Relaxed structures from a DFT study of these cases:
- Mg (P63/mmc)
- pseudomorphic Mg on bare TiN(111), ending in Ti

They can include metastable forms and reference structures, such as a clean host or a free molecule. Learned potentials proposed many of the starting structures, and made any amorphous part.

Whole layers (MgN3OTi4, net moment 0.5 μB), relaxed in r2SCAN+rVV10 with the first 4 atoms held:
9
Lattice="2.5869 -1.4935 0 0 2.9871 0 0 0 30.2" pbc="T T F"
O 0 0 2
Ti 1.725 0 2.95
N 0.862 1.494 4.169
Ti 0 0 5.389
N 1.725 0 6.621
Ti 0.862 1.494 7.869
N 0 0 9.078
Ti 1.724 0 10.202
Mg 2.587 1.493 12.724

Whole layers (MgN3OTi4), relaxed in r2SCAN+rVV10 with the first 4 atoms held:
9
Lattice="2.5869 -1.4935 0 0 2.9871 0 0 0 30.2" pbc="T T F"
O 0 0 2
Ti 1.725 0 2.95
N 0.862 1.494 4.169
Ti 0 0 5.389
N 1.725 0 6.626
Ti 0.862 1.494 7.859
N 0 0 9.089
Ti 1.725 0 10.197
Mg 1.725 0 13.17

Whole layers (MgN3OTi4), relaxed in r2SCAN+rVV10 with the first 4 atoms held:
9
Lattice="2.5869 -1.4935 0 0 2.9871 0 0 0 30.2" pbc="T T F"
O 0 0 2
Ti 1.725 0 2.95
N 0.862 1.494 4.169
Ti 0 0 5.389
N 1.725 0 6.619
Ti 0.862 1.494 7.857
N 0 0 9.083
Ti 1.725 0 10.197
Mg 0.862 1.494 12.685

Whole layers (MgN3OTi4), relaxed in PBEsol with the first 4 atoms held:
9
Lattice="2.5869 -1.4935 0 0 2.9871 0 0 0 30.2" pbc="T T F"
O 0 0 2
Ti 1.725 0 2.95
N 0.862 1.494 4.169
Ti 0 0 5.389
N 1.725 0 6.604
Ti 0.862 1.494 7.831
N 0 0 9.057
Ti 1.725 0 10.14
Mg 0.862 1.493 12.616

Whole layers (MgN3OTi4), relaxed in rev-vdW-DF2 with the first 4 atoms held:
9
Lattice="2.5869 -1.4935 0 0 2.9871 0 0 0 30.2" pbc="T T F"
O 0 0 2
Ti 1.725 0 2.95
N 0.862 1.494 4.169
Ti 0 0 5.389
N 1.725 0 6.624
Ti 0.862 1.494 7.863
N 0 0 9.097
Ti 1.725 0 10.204
Mg 0.862 1.493 12.694

Whole layers (MgN3OTi4), relaxed in RPBE with the first 4 atoms held:
9
Lattice="2.5869 -1.4935 0 0 2.9871 0 0 0 30.2" pbc="T T F"
O 0 0 2
Ti 1.725 0 2.95
N 0.862 1.494 4.169
Ti 0 0 5.389
N 1.725 0 6.654
Ti 0.862 1.494 7.914
N 0 0 9.163
Ti 1.725 0 10.294
Mg 0.862 1.493 12.848

Whole layers (Mg2N3OTi4), relaxed in r2SCAN+rVV10 with the first 4 atoms held:
10
Lattice="2.5869 -1.4935 0 0 2.9871 0 0 0 30.2" pbc="T T F"
O 0 0 2
Ti 1.725 0 2.95
N 0.862 1.494 4.169
Ti 0 0 5.389
N 1.725 0 6.621
Ti 0.862 1.493 7.859
N 0 2.986 9.084
Ti 1.725 -0.001 10.198
Mg 0.865 1.491 12.683
Mg 1.728 -0.003 15.377

Whole layers (Mg2N3OTi4, net moment 0.3 μB), relaxed in r2SCAN+rVV10 with the first 4 atoms held:
10
Lattice="2.5869 -1.4935 0 0 2.9871 0 0 0 30.2" pbc="T T F"
O 0 0 2
Ti 1.725 0 2.95
N 0.862 1.494 4.169
Ti 0 0 5.389
N 1.724 0 6.623
Ti 0.862 1.493 7.867
N 0 0 9.08
Ti 1.724 0 10.201
Mg 2.586 1.492 12.724
Mg 0.86 1.49 15.452

Whole layers (Mg2N3OTi4), relaxed in r2SCAN+rVV10 with the first 4 atoms held:
10
Lattice="2.5869 -1.4935 0 0 2.9871 0 0 0 30.2" pbc="T T F"
O 0 0 2
Ti 1.725 0 2.95
N 0.862 1.494 4.169
Ti 0 0 5.389
N 1.725 0 6.621
Ti 0.862 1.494 7.865
N 0 0 9.08
Ti 1.724 0 10.197
Mg 0.002 2.984 12.708
Mg 1.723 0.004 15.393

Whole layers (Mg2N3OTi4), relaxed in r2SCAN+rVV10 with the first 4 atoms held:
10
Lattice="2.5869 -1.4935 0 0 2.9871 0 0 0 30.2" pbc="T T F"
O 0 0 2
Ti 1.725 0 2.95
N 0.862 1.494 4.169
Ti 0 0 5.389
N 1.725 0 6.622
Ti 0.862 1.494 7.858
N 0 0 9.084
Ti 1.725 0 10.2
Mg 0.863 1.493 12.695
Mg 0.001 2.986 15.416

Whole layers (Mg2N3OTi4), relaxed in PBEsol with the first 4 atoms held:
10
Lattice="2.5869 -1.4935 0 0 2.9871 0 0 0 30.2" pbc="T T F"
O 0 0 2
Ti 1.725 0 2.95
N 0.862 1.494 4.169
Ti 0 0 5.389
N 1.725 0 6.606
Ti 0.862 1.494 7.832
N 0 0 9.057
Ti 1.725 0 10.141
Mg 0.862 1.494 12.616
Mg 1.724 0.001 15.322

Whole layers (Mg2N3OTi4), relaxed in rev-vdW-DF2 with the first 4 atoms held:
10
Lattice="2.5869 -1.4935 0 0 2.9871 0 0 0 30.2" pbc="T T F"
O 0 0 2
Ti 1.725 0 2.95
N 0.862 1.494 4.169
Ti 0 0 5.389
N 1.725 0 6.626
Ti 0.862 1.493 7.864
N 0 0 9.097
Ti 1.725 0 10.206
Mg 0.862 1.495 12.689
Mg 1.724 0.002 15.424

Whole layers (Mg2N3OTi4), relaxed in RPBE with the first 4 atoms held:
10
Lattice="2.5869 -1.4935 0 0 2.9871 0 0 0 30.2" pbc="T T F"
O 0 0 2
Ti 1.725 0 2.95
N 0.862 1.494 4.169
Ti 0 0 5.389
N 1.725 0 6.657
Ti 0.862 1.494 7.915
N 0 0 9.164
Ti 1.725 0 10.296
Mg 0.862 1.494 12.835
Mg 1.724 0.001 15.611

Whole layers (Mg3N3OTi4), relaxed in r2SCAN+rVV10 with the first 4 atoms held:
11
Lattice="2.5869 -1.4935 0 0 2.9871 0 0 0 30.2" pbc="T T F"
O 0 0 2
Ti 1.725 0 2.95
N 0.862 1.494 4.169
Ti 0 0 5.389
N 1.724 0 6.622
Ti 0.862 1.494 7.859
N 0 0 9.084
Ti 1.724 0 10.2
Mg 0.861 1.495 12.678
Mg 1.722 0.003 15.329
Mg 2.583 -1.491 18.006

Whole layers (Mg3N3OTi4), relaxed in r2SCAN+rVV10 with the first 4 atoms held:
11
Lattice="2.5869 -1.4935 0 0 2.9871 0 0 0 30.2" pbc="T T F"
O 0 0 2
Ti 1.725 0 2.95
N 0.862 1.494 4.169
Ti 0 0 5.389
N 1.725 -0.001 6.622
Ti 0.863 1.492 7.859
N 0.001 2.985 9.084
Ti 1.726 -0.002 10.199
Mg 0.864 1.491 12.681
Mg 1.724 0 15.318
Mg 0.859 1.499 17.982

Whole layers (Mg3N3OTi4), relaxed in r2SCAN+rVV10 with the first 4 atoms held:
11
Lattice="2.5869 -1.4935 0 0 2.9871 0 0 0 30.2" pbc="T T F"
O 0 0 2
Ti 1.725 0 2.95
N 0.862 1.494 4.169
Ti 0 0 5.389
N 1.725 0 6.623
Ti 0.862 1.493 7.858
N 0 0 9.084
Ti 1.725 0 10.202
Mg 0.863 1.493 12.687
Mg 0.001 2.986 15.387
Mg 1.725 -0.001 18.074

Whole layers (Mg3N3OTi4), relaxed in r2SCAN+rVV10 with the first 4 atoms held:
11
Lattice="2.5869 -1.4935 0 0 2.9871 0 0 0 30.2" pbc="T T F"
O 0 0 2
Ti 1.725 0 2.95
N 0.862 1.494 4.169
Ti 0 0 5.389
N 1.725 0 6.622
Ti 0.862 1.494 7.858
N 0 0 9.085
Ti 1.725 0 10.201
Mg 0.862 1.493 12.69
Mg 0 0 15.352
Mg 0.862 1.494 18.011

Whole layers (Mg3N3OTi4), relaxed in r2SCAN+rVV10 with the first 4 atoms held:
11
Lattice="2.5869 -1.4935 0 0 2.9871 0 0 0 30.2" pbc="T T F"
O 0 0 2
Ti 1.725 0 2.95
N 0.862 1.494 4.169
Ti 0 0 5.389
N 1.725 0 6.622
Ti 0.862 1.493 7.865
N 0 0 9.082
Ti 1.725 0 10.199
Mg 0.001 -0.001 12.701
Mg 1.726 -0.002 15.344
Mg 0.865 1.492 18.018

Whole layers (Mg3N3OTi4), relaxed in r2SCAN+rVV10 with the first 4 atoms held:
11
Lattice="2.5869 -1.4935 0 0 2.9871 0 0 0 30.2" pbc="T T F"
O 0 0 2
Ti 1.725 0 2.95
N 0.862 1.494 4.169
Ti 0 0 5.389
N 1.724 0 6.622
Ti 0.862 1.494 7.865
N 2.586 -1.493 9.081
Ti 1.724 0.001 10.198
Mg 0.002 2.984 12.704
Mg 1.724 0.001 15.337
Mg 0.002 2.984 18.002

Whole layers (Mg3N3OTi4), relaxed in r2SCAN+rVV10 with the first 4 atoms held:
11
Lattice="2.5869 -1.4935 0 0 2.9871 0 0 0 30.2" pbc="T T F"
O 0 0 2
Ti 1.725 0 2.95
N 0.862 1.494 4.169
Ti 0 0 5.389
N 1.725 0 6.623
Ti 0.862 1.494 7.865
N 0 0 9.081
Ti 1.725 0 10.202
Mg 0 0 12.712
Mg 0.863 1.495 15.418
Mg 1.725 0.002 18.101

Whole layers (Mg3N3OTi4), relaxed in r2SCAN+rVV10 with the first 4 atoms held:
11
Lattice="2.5869 -1.4935 0 0 2.9871 0 0 0 30.2" pbc="T T F"
O 0 0 2
Ti 1.725 0 2.95
N 0.862 1.494 4.169
Ti 0 0 5.389
N 1.725 0 6.623
Ti 0.862 1.494 7.865
N 0 0 9.081
Ti 1.725 0 10.2
Mg 0.001 0 12.717
Mg 0.864 1.493 15.379
Mg 0.003 -0.001 18.035

Whole layers (Mg3N3OTi4), relaxed in PBEsol with the first 4 atoms held:
11
Lattice="2.5869 -1.4935 0 0 2.9871 0 0 0 30.2" pbc="T T F"
O 0 0 2
Ti 1.725 0 2.95
N 0.862 1.494 4.169
Ti 0 0 5.389
N 1.725 0 6.607
Ti 0.862 1.493 7.832
N 0 0 9.058
Ti 1.725 0 10.142
Mg 0.862 1.494 12.613
Mg 1.724 0.001 15.261
Mg 0.861 1.495 17.935

Whole layers (Mg3N3OTi4), relaxed in rev-vdW-DF2 with the first 4 atoms held:
11
Lattice="2.5869 -1.4935 0 0 2.9871 0 0 0 30.2" pbc="T T F"
O 0 0 2
Ti 1.725 0 2.95
N 0.862 1.494 4.169
Ti 0 0 5.389
N 1.725 0 6.626
Ti 0.862 1.493 7.864
N 0 0 9.098
Ti 1.725 0 10.207
Mg 0.861 1.495 12.684
Mg 1.722 0.002 15.346
Mg 0.86 1.496 18.053

Whole layers (Mg3N3OTi4), relaxed in RPBE with the first 4 atoms held:
11
Lattice="2.5869 -1.4935 0 0 2.9871 0 0 0 30.2" pbc="T T F"
O 0 0 2
Ti 1.725 0 2.95
N 0.862 1.494 4.169
Ti 0 0 5.389
N 1.725 0 6.657
Ti 0.862 1.494 7.915
N 0 0 9.164
Ti 1.725 0 10.298
Mg 0.862 1.494 12.83
Mg 1.724 0.001 15.529
Mg 0.861 1.494 18.267
